Relaxed structures from a DFT study of an N dangling bond (backed by two Si) near the interface of Si3N4 on Si(001)

They can include metastable forms and reference structures, such as a clean host or a free molecule. Learned potentials proposed many of the starting structures, and made any amorphous part.

A periodic cell (H17N72Si163, charge +1), relaxed in HSE06:
252
Lattice="11.5491 0 0 0 11.5491 0 0.5542 0.4135 28.1478" pbc="T T T"
N 6.873 3.544 0.027
Si 6.567 8.958 0.025
N 11.416 5.029 0.098
N 6.55 10.645 0.11
H 0.09 6.004 0.251
N 4.051 3.971 0.445
N 4.159 0.241 0.564
Si 9.713 0.461 0.799
Si 9.729 8.48 0.95
Si 9.931 4.56 0.973
Si 2.498 3.483 1.131
Si 5.647 3.814 1.203
Si 2.551 11.537 1.227
Si 2.831 7.725 1.348
Si 5.644 11.42 1.403
Si 5.228 7.835 1.552
Si 9.969 2.368 2.218
Si 2.135 5.661 2.351
Si 9.781 6.39 2.373
Si 5.897 5.806 2.517
Si 9.642 10.203 2.481
Si 5.993 1.923 2.57
Si 2.175 9.648 2.574
Si 2.276 1.82 2.694
Si 5.723 9.683 2.927
Si 8.039 2.151 3.728
Si 0.189 6.04 3.709
Si 0.206 2.139 3.789
Si 7.889 6.035 3.783
Si 0.108 9.871 3.768
Si 3.975 5.76 3.891
Si 7.835 9.836 3.953
Si 4.15 1.923 4.054
Si 3.847 9.729 4.22
Si 0.183 4.09 5.125
Si 7.941 4.059 5.136
Si 0.172 7.912 5.147
Si 0.17 0.209 5.197
Si 7.9 0.254 5.23
Si 7.86 7.873 5.248
Si 4.052 3.914 5.307
Si 3.954 7.689 5.315
Si 4.008 0.113 5.495
Si 9.815 0.152 6.611
Si 2.068 4.006 6.574
Si 6.022 4.005 6.572
Si 9.837 4.022 6.551
Si 2.027 7.826 6.616
Si 5.932 7.817 6.601
Si 9.816 7.835 6.566
Si 2.016 0.18 6.694
Si 6.015 0.162 6.687
Si 2.043 2.124 7.999
Si 5.974 2.115 7.99
Si 9.821 2.1 7.958
Si 2.058 5.91 7.965
Si 5.967 5.909 7.964
Si 9.819 5.924 7.958
Si 2.072 9.742 7.982
Si 5.969 9.73 7.98
Si 9.81 9.741 7.969
Si 4.006 2.109 9.314
Si 7.895 2.101 9.339
Si 4.009 5.924 9.295
Si 7.882 5.916 9.322
Si 4.019 9.737 9.319
Si 7.878 9.703 9.349
Si 11.71 2.088 9.39
Si 11.726 5.9 9.357
Si 11.727 9.707 9.368
Si 4.017 11.684 10.624
Si 7.868 11.68 10.633
Si 3.989 4.032 10.685
Si 7.866 4.027 10.719
Si 4.013 7.809 10.716
Si 0.215 11.653 10.688
Si 11.716 4.017 10.753
Si 7.86 7.784 10.752
Si 11.742 7.786 10.772
Si 5.898 4.03 12.048
Si 5.925 11.698 11.977
Si 9.8 11.652 11.957
Si 2.108 4.004 12.107
Si 9.785 4.044 12.086
Si 5.907 7.778 12.127
Si 9.792 7.757 12.105
Si 2.162 11.64 12.062
Si 2.136 7.774 12.164
Si 9.809 2.035 13.26
Si 5.869 2.075 13.327
Si 9.816 9.745 13.325
Si 2.156 2.033 13.385
Si 5.96 9.79 13.358
Si 2.176 9.726 13.498
Si 2.109 5.855 13.603
Si 5.847 5.851 13.568
Si 9.777 5.894 13.584
Si 7.855 2.016 14.512
Si 11.72 2.002 14.596
Si 7.897 9.763 14.661
Si 11.694 9.769 14.709
Si 4.032 2.084 14.824
Si 7.78 5.798 14.911
Si 4.173 9.814 14.883
Si 11.723 5.879 14.978
Si 3.981 5.745 15.115
Si 7.861 11.735 15.918
Si 11.63 11.713 16.023
Si 7.859 3.72 16.076
Si 11.701 3.766 16.103
Si 7.8 7.863 16.073
Si 11.71 7.953 16.19
Si 4.037 11.764 16.236
Si 4.012 7.843 16.3
Si 3.976 3.707 16.59
H 9.575 9.837 17.108
Si 9.681 0.69 17.291
Si 9.782 3.151 17.291
Si 9.688 8.355 17.333
Si 2.101 8.644 17.399
Si 6.089 11.744 17.434
Si 1.961 11.773 17.422
Si 6.162 8.669 17.519
Si 6.172 3.229 17.644
Si 1.781 3.294 17.746
N 4.899 7.65 17.934
N 2.026 10.216 18.258
N 6.282 10.192 18.277
N 1.59 1.63 18.484
N 6.318 1.59 18.467
N 2.387 7.356 18.521
N 9.785 4.014 18.86
N 6.641 4.369 18.912
N 1.31 4.523 18.941
H 7.067 10.211 18.957
Si 3.942 6.899 19.206
H 11.294 7.157 19.165
N 3.977 5.163 19.35
N 11.082 9.899 19.435
Si 9.894 11.174 19.41
Si 9.778 8.735 19.633
Si 8.208 4.107 19.664
Si 1.129 7.328 19.672
Si 11.304 4.246 19.752
Si 1.19 10.162 19.807
Si 0.755 1.374 20.054
Si 5.347 4.372 20.127
N 8.707 10.101 20.128
N 10.646 0.875 20.236
Si 6.421 1.749 20.222
Si 2.45 4.93 20.239
H 10.035 1.646 20.481
N 7.827 2.667 20.61
N 1.525 8.748 20.592
N 5.108 2.771 20.679
N 0.482 2.932 20.651
H 4.024 10.339 20.848
N 1.575 11.548 20.799
N 1.739 6.348 20.873
N 4.16 7.278 20.982
N 9.26 7.787 20.994
N 8.388 5.084 21.078
H 6.035 8.595 21.232
N 10.939 5.084 21.251
N 5.987 0.615 21.49
H 6.535 5.854 21.513
Si 2.597 7.785 21.483
N 5.771 5.198 21.578
Si 8.325 9.238 21.621
Si 9.59 6.175 21.686
N 3.122 4.407 21.759
N 6.602 9.263 21.751
N 3.989 10.446 21.861
Si 11.247 3.513 22.04
Si 8.313 3.623 21.987
Si 4.884 1.849 22.139
Si 4.282 5.764 22.138
Si 2.652 11.514 22.217
N 3.169 1.619 22.324
Si 5.695 10.63 22.291
N 9.787 2.794 22.367
H 11.607 8.782 22.462
Si 2.514 3.153 22.804
H 11.024 11.595 22.801
N 11.323 7.986 23.019
N 2.459 8.101 23.082
N 0.835 3.09 23.199
N 8.979 9.567 23.224
N 9.301 6.445 23.413
N 8.008 3.839 23.694
N 5.444 2.065 23.798
Si 9.839 8.111 23.817
N 2.102 10.874 23.782
N 10.896 11.554 23.809
N 8.23 0.974 23.86
Si 9.116 2.441 23.896
N 4.238 5.983 23.853
Si 1.133 7.456 23.894
N 6.054 10.866 23.996
N 1.383 5.817 24.073
H 4.443 7.956 24.243
Si 9.235 11.11 24.181
N 3.097 3.561 24.34
Si 2.683 9.285 24.289
Si 6.593 0.918 24.441
H 0.629 5.314 24.533
Si 8.404 5.352 24.475
Si 2.85 5.233 24.719
N 4.315 8.867 24.669
Si 12.006 2.783 24.825
Si 0.808 11.574 24.763
N 7.054 6.323 24.87
N 10.299 2.554 25.05
Si 5.5 5.676 24.982
Si 4.47 2.822 25.051
N 1.415 8.472 25.279
Si 5.572 9.804 25.28
N 1.308 1.518 25.516
N 10.113 8.431 25.533
N 5.234 4.177 25.756
N 8.811 10.858 25.85
N 11.962 4.121 25.888
N 9.124 4.911 26.004
N 11.908 10.742 26.134
N 6.583 1.035 26.183
Si 10.323 3.755 26.24
Si 11.677 9.067 26.235
N 3.936 1.757 26.299
N 6.993 8.861 26.27
Si 8.831 9.246 26.344
Si 6.775 7.095 26.426
N 2.825 5.362 26.462
N 5.193 6.55 26.529
N 4.758 10.604 26.513
Si 2.318 1.741 26.93
Si 8.003 0.404 27.031
Si 5.045 0.657 26.993
Si 4.451 5.091 27.046
H 4.05 10.06 26.984
Si 1.433 4.598 27.148
H 10.268 3.26 27.617
Si 8.587 5.101 27.673
N 7.785 6.597 27.679
Si 12.004 11.094 27.814
N 9.037 1.333 27.906
N 2.078 3.207 27.924
N 8.85 9.009 28.049
N 11.609 9.268 28.002
N 2.04 11.91 27.986
H 7.773 2.992 28.126
H 8.378 7.328 28.06
H 3.005 8.311 28.065

A periodic cell (H17N72Si163, charge -1), relaxed in HSE06:
252
Lattice="11.5491 0 0 0 11.5491 0 0.5542 0.4135 28.1478" pbc="T T T"
N 6.871 3.529 0.038
Si 6.551 8.939 0.018
N 11.414 5.003 0.112
N 6.543 10.626 0.113
H 0.094 5.977 0.258
N 4.044 3.934 0.469
N 4.152 0.215 0.567
Si 9.702 0.45 0.796
Si 9.923 4.548 0.977
Si 9.71 8.473 0.958
Si 2.489 3.456 1.143
Si 5.645 3.797 1.213
Si 2.546 11.515 1.231
Si 2.821 7.719 1.348
Si 5.639 11.404 1.402
Si 5.214 7.829 1.55
Si 9.96 2.361 2.216
Si 2.13 5.654 2.349
Si 9.773 6.387 2.369
Si 5.888 5.804 2.511
Si 9.631 10.202 2.483
Si 5.988 1.909 2.573
Si 2.17 9.638 2.583
Si 2.269 1.8 2.704
Si 5.718 9.675 2.928
Si 8.032 2.155 3.726
Si 0.186 6.051 3.701
Si 0.199 2.144 3.786
Si 7.878 6.048 3.772
Si 0.102 9.88 3.769
Si 3.97 5.769 3.891
Si 7.826 9.847 3.955
Si 4.147 1.927 4.057
Si 3.845 9.736 4.224
Si 0.181 4.105 5.112
Si 7.93 4.075 5.118
Si 0.17 7.923 5.143
Si 0.165 0.221 5.197
Si 7.895 0.267 5.23
Si 7.855 7.884 5.243
Si 4.049 3.924 5.305
Si 3.953 7.699 5.319
Si 4.008 0.122 5.5
Si 9.828 4.055 6.521
Si 9.811 0.178 6.607
Si 2.063 4.029 6.566
Si 6.022 4.029 6.565
Si 2.025 7.846 6.615
Si 5.933 7.838 6.603
Si 9.812 7.858 6.557
Si 2.014 0.202 6.693
Si 6.016 0.185 6.692
Si 9.814 2.149 7.924
Si 9.814 5.947 7.941
Si 5.98 2.147 7.987
Si 2.04 2.153 7.992
Si 2.057 5.932 7.962
Si 5.971 5.931 7.964
Si 2.07 9.766 7.979
Si 5.975 9.754 7.981
Si 9.809 9.766 7.958
Si 4.011 2.155 9.302
Si 7.912 2.15 9.326
Si 7.89 5.948 9.319
Si 11.715 5.934 9.341
Si 4.011 5.958 9.29
Si 7.887 9.737 9.348
Si 4.022 9.773 9.312
Si 11.689 2.151 9.358
Si 11.72 9.744 9.358
Si 4.021 0.185 10.602
Si 7.893 0.183 10.612
Si 11.72 0.174 10.634
Si 4.003 4.073 10.688
Si 7.884 4.067 10.724
Si 11.722 4.065 10.748
Si 4.019 7.846 10.707
Si 7.874 7.818 10.75
Si 11.73 7.817 10.755
Si 5.952 0.219 11.934
Si 2.109 0.2 11.967
Si 9.802 11.67 11.975
Si 2.117 4.083 12.105
Si 5.918 4.09 12.053
Si 9.805 4.082 12.097
Si 2.123 7.829 12.131
Si 5.921 7.828 12.114
Si 9.8 7.786 12.118
Si 5.886 2.128 13.319
Si 9.819 2.066 13.263
Si 2.082 9.852 13.343
Si 5.98 9.869 13.294
Si 2.155 2.103 13.357
Si 9.791 9.76 13.369
Si 2.152 5.932 13.615
Si 5.888 5.914 13.578
Si 9.803 5.923 13.607
Si 7.868 2.035 14.52
Si 11.737 2.025 14.598
Si 4.052 9.997 14.596
Si 7.862 9.726 14.701
Si 11.71 9.774 14.718
Si 4.031 2.191 14.801
Si 7.818 5.868 14.944
Si 11.769 5.931 14.994
Si 4.034 5.936 15.136
Si 7.861 11.736 15.905
Si 4.169 8.217 16.025
Si 11.654 11.724 16.021
Si 4.027 0.272 16.129
Si 7.874 3.749 16.076
Si 11.729 3.792 16.101
Si 7.743 7.876 16.197
Si 11.85 7.984 16.258
Si 4.007 3.81 16.579
H 9.633 9.802 17.115
Si 9.693 0.681 17.272
Si 9.805 3.155 17.282
Si 9.744 8.309 17.297
Si 2.375 8.663 17.413
Si 6.053 11.716 17.381
Si 2.005 11.78 17.404
Si 6.182 3.219 17.646
Si 5.91 8.509 17.613
Si 1.822 3.306 17.739
N 6.151 10.175 18.16
N 2.121 10.243 18.261
N 6.284 1.564 18.448
N 1.638 1.637 18.477
N 2.745 7.407 18.552
N 9.819 3.995 18.868
N 6.666 4.314 18.934
N 1.351 4.515 18.946
H 11.563 7.197 18.916
N 5.663 7.527 18.914
H 6.863 10.153 18.895
N 4.033 5.132 19.433
Si 4.248 6.893 19.416
N 11.149 9.882 19.425
Si 9.948 11.142 19.382
Si 1.351 7.329 19.54
Si 9.841 8.704 19.605
Si 8.233 4.075 19.661
Si 11.345 4.242 19.758
Si 1.258 10.141 19.789
Si 0.793 1.361 20.039
N 8.779 10.071 20.114
N 10.684 0.862 20.203
Si 6.421 1.717 20.206
Si 5.391 4.343 20.169
Si 2.499 4.921 20.25
H 10.063 1.642 20.381
N 7.842 2.624 20.608
N 1.633 8.727 20.56
N 5.122 2.739 20.703
N 0.506 2.914 20.655
N 1.718 6.324 20.825
N 1.602 11.533 20.803
H 6.192 8.74 20.917
H 3.978 10.156 20.911
N 9.327 7.766 20.993
N 8.406 5.048 21.078
N 4.132 7.156 21.223
N 10.953 5.054 21.27
N 5.995 0.584 21.495
Si 2.563 7.698 21.536
H 6.478 5.865 21.556
Si 8.363 9.219 21.582
N 5.801 5.12 21.664
Si 9.601 6.148 21.675
N 6.638 9.243 21.691
N 3.095 4.378 21.809
N 4 10.404 21.899
Si 11.251 3.479 22.036
Si 8.31 3.592 21.982
Si 4.892 1.812 22.141
Si 4.29 5.7 22.204
Si 2.664 11.481 22.219
Si 5.716 10.584 22.263
N 3.179 1.581 22.353
N 9.788 2.767 22.376
H 11.6 8.706 22.445
Si 2.508 3.113 22.82
H 11.02 11.572 22.804
N 11.31 7.958 23.062
N 2.4 8.082 23.121
N 0.826 3.046 23.213
N 8.967 9.539 23.226
N 9.279 6.419 23.413
N 8.006 3.806 23.699
N 5.44 2.028 23.813
Si 9.814 8.084 23.816
N 2.094 10.851 23.8
N 10.887 11.529 23.812
N 8.226 0.943 23.865
Si 9.113 2.412 23.895
N 4.22 5.934 23.919
Si 1.106 7.43 23.948
N 6.065 10.815 23.986
N 1.364 5.79 24.118
H 4.424 7.934 24.228
Si 9.226 11.075 24.173
Si 2.662 9.259 24.303
Si 6.588 0.875 24.433
N 3.077 3.517 24.373
H 0.603 5.272 24.541
Si 8.393 5.322 24.468
Si 2.834 5.192 24.745
N 4.293 8.827 24.693
Si 11.994 2.748 24.834
Si 0.797 11.544 24.766
N 7.041 6.283 24.895
Si 5.49 5.628 25.016
N 10.286 2.519 25.064
Si 4.463 2.784 25.061
N 1.403 8.448 25.33
Si 5.558 9.77 25.268
N 1.292 1.485 25.535
N 10.095 8.399 25.546
N 5.232 4.127 25.79
N 11.95 4.078 25.91
N 8.803 10.829 25.852
N 9.118 4.887 26.008
N 11.881 10.724 26.142
N 6.574 0.997 26.181
Si 10.308 3.722 26.245
Si 11.654 9.048 26.249
N 3.926 1.718 26.31
N 6.982 8.829 26.281
Si 8.817 9.219 26.346
Si 6.768 7.061 26.442
N 2.818 5.323 26.492
N 4.761 10.567 26.518
N 5.194 6.503 26.57
Si 2.309 1.71 26.936
Si 5.04 0.622 26.992
H 4.03 10.031 26.962
Si 7.995 11.927 27.024
Si 4.443 5.047 27.068
Si 1.424 4.561 27.163
H 10.242 3.245 27.629
Si 8.586 5.081 27.673
N 7.787 6.578 27.695
Si 11.99 11.078 27.818
N 9.021 1.312 27.906
N 2.069 3.171 27.943
N 11.592 9.259 28.018
N 2.03 11.88 27.997
H 7.762 2.975 28.128
H 8.385 7.311 28.064
H 2.99 8.317 28.068
N 8.836 8.994 28.057

A periodic cell (H17N72Si163, net moment 1 μB), relaxed in HSE06:
252
Lattice="11.5491 0 0 0 11.5491 0 0.5542 0.4135 28.1478" pbc="T T T"
N 6.876 3.527 0.042
Si 6.552 8.939 0.02
N 11.42 5.003 0.119
N 6.545 10.626 0.118
H 0.089 5.983 0.248
N 4.046 3.934 0.47
N 4.153 0.215 0.571
Si 9.705 0.448 0.796
Si 9.926 4.549 0.977
Si 9.711 8.473 0.958
Si 2.492 3.454 1.142
Si 5.646 3.795 1.213
Si 2.547 11.516 1.232
Si 2.82 7.72 1.35
Si 5.64 11.403 1.404
Si 5.214 7.83 1.553
Si 9.961 2.361 2.217
Si 2.129 5.654 2.35
Si 9.772 6.388 2.372
Si 5.888 5.803 2.512
Si 9.63 10.2 2.487
Si 5.99 1.909 2.575
Si 2.168 9.637 2.586
Si 2.27 1.801 2.707
Si 5.716 9.674 2.933
Si 8.034 2.155 3.726
Si 0.185 6.051 3.701
Si 0.2 2.144 3.786
Si 7.878 6.047 3.773
Si 0.099 9.88 3.769
Si 3.968 5.769 3.891
Si 7.824 9.847 3.957
Si 4.148 1.926 4.059
Si 3.842 9.738 4.227
Si 0.18 4.106 5.113
Si 7.93 4.075 5.12
Si 0.168 7.923 5.143
Si 0.163 0.222 5.196
Si 7.895 0.268 5.231
Si 7.854 7.883 5.244
Si 4.048 3.925 5.307
Si 3.953 7.697 5.32
Si 4.006 0.122 5.503
Si 9.828 4.055 6.523
Si 9.81 0.178 6.606
Si 2.062 4.03 6.566
Si 6.022 4.029 6.565
Si 2.022 7.85 6.613
Si 5.932 7.838 6.602
Si 9.81 7.858 6.555
Si 2.01 0.204 6.692
Si 6.016 0.185 6.69
Si 9.813 2.147 7.925
Si 9.813 5.949 7.941
Si 5.978 2.145 7.986
Si 2.038 2.154 7.992
Si 2.055 5.935 7.96
Si 5.969 5.93 7.963
Si 2.068 9.77 7.978
Si 5.974 9.754 7.979
Si 9.807 9.768 7.956
Si 7.91 2.15 9.323
Si 4.009 2.155 9.298
Si 7.89 5.949 9.317
Si 11.712 5.937 9.341
Si 4.009 5.959 9.286
Si 7.886 9.737 9.345
Si 4.02 9.773 9.308
Si 11.687 2.152 9.358
Si 11.716 9.745 9.356
Si 4.018 0.185 10.596
Si 7.889 0.181 10.608
Si 11.721 0.174 10.634
Si 4.001 4.073 10.68
Si 7.882 4.065 10.719
Si 11.72 4.067 10.745
Si 4.017 7.847 10.7
Si 7.873 7.819 10.745
Si 11.731 7.823 10.753
Si 5.947 0.223 11.927
Si 2.111 0.201 11.965
Si 5.915 4.09 12.044
Si 9.798 11.675 11.971
Si 2.117 4.083 12.098
Si 9.801 4.083 12.094
Si 2.125 7.827 12.128
Si 5.918 7.825 12.105
Si 9.798 7.787 12.115
Si 2.152 2.106 13.35
Si 5.881 2.13 13.31
Si 9.816 2.067 13.262
Si 2.079 9.851 13.338
Si 5.979 9.867 13.278
Si 9.794 9.764 13.359
Si 2.15 5.931 13.606
Si 5.886 5.911 13.565
Si 9.804 5.925 13.601
Si 7.859 2.043 14.518
Si 11.737 2.028 14.594
Si 4.057 9.997 14.597
Si 7.854 9.735 14.692
Si 11.711 9.775 14.719
Si 4.027 2.199 14.794
Si 7.812 5.863 14.935
Si 11.771 5.926 14.99
Si 4.035 5.919 15.127
Si 7.871 11.739 15.896
Si 4.161 8.197 15.998
Si 11.649 11.729 16.015
Si 4.026 0.28 16.117
Si 7.874 3.751 16.077
Si 11.729 3.792 16.1
Si 7.752 7.879 16.167
Si 11.847 7.98 16.244
Si 4.005 3.809 16.582
H 9.624 9.807 17.103
Si 9.693 0.686 17.277
Si 9.805 3.16 17.285
Si 9.742 8.318 17.303
Si 2.383 8.664 17.417
Si 6.054 11.727 17.38
Si 2.005 11.783 17.405
Si 6.184 3.223 17.65
Si 5.903 8.515 17.606
Si 1.82 3.307 17.741
N 6.15 10.177 18.138
N 2.117 10.241 18.25
N 6.288 1.564 18.446
N 1.635 1.636 18.472
N 2.746 7.406 18.545
N 9.819 3.997 18.867
N 6.665 4.316 18.935
N 1.35 4.515 18.945
H 11.567 7.195 18.906
N 5.649 7.521 18.885
H 6.787 10.154 18.939
N 4.032 5.126 19.428
Si 4.243 6.883 19.417
N 11.148 9.884 19.417
Si 9.946 11.144 19.389
Si 1.351 7.326 19.54
Si 9.838 8.708 19.613
Si 8.233 4.077 19.664
Si 11.345 4.242 19.761
Si 1.257 10.142 19.79
Si 0.794 1.362 20.044
N 8.778 10.074 20.119
N 10.685 0.865 20.201
Si 6.425 1.716 20.212
Si 5.389 4.338 20.172
Si 2.498 4.916 20.253
H 10.064 1.641 20.399
N 7.845 2.625 20.607
N 1.637 8.726 20.552
N 5.123 2.734 20.7
N 0.509 2.915 20.656
N 1.721 6.323 20.821
N 1.604 11.532 20.799
H 6.182 8.723 20.942
H 3.979 10.154 20.914
N 9.324 7.766 20.991
N 8.407 5.049 21.08
N 4.134 7.156 21.215
N 10.954 5.054 21.27
N 5.996 0.581 21.495
Si 2.564 7.699 21.536
H 6.486 5.856 21.56
Si 8.363 9.218 21.591
N 5.801 5.119 21.662
Si 9.603 6.149 21.679
N 6.638 9.242 21.698
N 3.098 4.377 21.808
N 4.002 10.403 21.901
Si 11.253 3.479 22.04
Si 8.313 3.593 21.984
Si 4.892 1.809 22.144
Si 4.291 5.7 22.206
Si 2.665 11.479 22.224
Si 5.716 10.583 22.272
N 3.179 1.581 22.351
N 9.79 2.764 22.375
H 11.602 8.727 22.471
Si 2.51 3.112 22.823
H 11.021 11.573 22.808
N 11.31 7.957 23.059
N 2.4 8.081 23.119
N 0.828 3.045 23.215
N 8.97 9.539 23.229
N 9.282 6.42 23.414
N 8.009 3.806 23.699
N 5.441 2.027 23.813
Si 9.817 8.082 23.821
N 2.094 10.849 23.8
N 10.888 11.529 23.815
N 8.227 0.943 23.866
Si 9.115 2.411 23.896
N 4.222 5.935 23.919
Si 1.107 7.428 23.947
N 6.066 10.816 23.991
N 1.365 5.788 24.115
H 4.424 7.932 24.233
Si 9.228 11.076 24.178
Si 2.663 9.258 24.304
Si 6.59 0.876 24.437
N 3.079 3.517 24.373
H 0.606 5.271 24.543
Si 8.394 5.323 24.47
Si 2.835 5.192 24.747
N 4.294 8.827 24.692
Si 11.996 2.749 24.837
Si 0.798 11.544 24.769
N 7.043 6.285 24.895
Si 5.492 5.629 25.017
N 10.288 2.52 25.065
Si 4.466 2.784 25.063
N 1.404 8.446 25.329
Si 5.558 9.77 25.272
N 1.294 1.485 25.537
N 10.096 8.399 25.549
N 5.234 4.127 25.79
N 11.951 4.079 25.914
N 8.805 10.83 25.856
N 9.119 4.889 26.009
N 11.884 10.722 26.144
N 6.576 0.997 26.184
Si 10.308 3.724 26.247
N 3.927 1.718 26.313
N 6.983 8.829 26.284
Si 11.656 9.046 26.25
Si 8.818 9.219 26.349
Si 6.769 7.061 26.443
N 2.819 5.323 26.492
N 4.761 10.567 26.523
N 5.195 6.504 26.571
Si 2.311 1.71 26.937
Si 5.041 0.621 26.994
H 4.026 10.033 26.963
Si 7.997 11.927 27.027
Si 4.445 5.047 27.068
Si 1.426 4.562 27.166
H 10.234 3.244 27.63
Si 8.587 5.081 27.674
N 7.786 6.577 27.699
Si 11.992 11.076 27.819
N 9.022 1.311 27.912
N 2.071 3.171 27.945
N 11.594 9.257 28.021
N 2.031 11.881 28
H 7.766 2.973 28.131
H 8.384 7.309 28.068
H 2.991 8.318 28.07
N 8.836 8.994 28.06
